Relaxed point defects in LaNbN2 (P4/nmm)

Each is one defect in a periodic cell, named by the atoms that it adds and removes. Nearby atoms may have rearranged, and its site needn't be the most stable one. Unless it was free, the lattice is the bulk crystal's, which may come from another functional.

One N vacancy (La16N31Nb16), relaxed in r2SCAN:
63
Lattice="-7.8269 -7.8269 0 0 7.8269 8.1388 -15.6539 15.6539 16.2777" pbc="T T T"
Nb -6.86 -2.957 3.256
Nb -2.864 0.978 3.39
N -8.805 -2.935 4.069
N -6.92 -1.049 4.069
N -4.892 0.978 4.069
N -2.864 3.006 4.069
Nb -4.892 3.006 4.749
Nb -8.827 -0.99 4.883
N -4.892 2.863 6.708
N -12.719 -0.93 6.769
N -8.844 -1.124 6.851
La -10.733 0.978 6.933
La -6.899 0.978 6.95
N -8.844 3.081 6.851
La -6.834 4.873 6.941
La -2.95 4.873 6.941
La -8.825 2.92 9.336
La -12.719 2.986 9.328
La -4.892 6.798 9.328
La -8.786 6.863 9.336
N -10.616 4.931 9.427
N -6.995 4.853 9.427
N -6.776 8.805 9.57
N -3.007 8.805 9.57
N -12.719 4.842 11.373
Nb -14.687 4.913 11.395
Nb -10.751 4.913 11.395
Nb -10.699 8.805 11.485
Nb -6.92 8.805 11.529
N -16.632 4.892 12.208
N -14.694 6.83 12.208
N -10.743 6.83 12.208
N -10.743 10.781 12.208
N -6.92 10.833 12.208
Nb -12.719 6.785 12.931
Nb -12.719 10.825 12.931
Nb -16.611 6.837 13.022
N -8.755 8.805 13.044
Nb -8.827 10.774 13.022
N -20.546 6.921 14.847
N -12.719 10.713 14.908
N -16.593 6.702 14.989
N -16.593 10.908 14.989
La -18.538 8.805 15.089
La -14.704 8.805 15.071
La -14.661 12.738 15.08
La -10.777 12.738 15.08
La -16.613 10.747 17.475
La -20.546 10.791 17.484
La -12.719 14.647 17.484
La -16.652 14.69 17.475
N -18.443 12.68 17.566
N -14.822 12.758 17.566
N -14.627 16.632 17.647
N -10.811 16.632 17.647
Nb -18.577 12.697 19.534
N -20.546 12.769 19.511
Nb -14.739 16.632 19.624
N -18.518 14.605 20.347
N -14.694 18.608 20.347
Nb -20.546 14.604 21.027
N -16.682 16.632 21.183
Nb -16.611 18.6 21.161
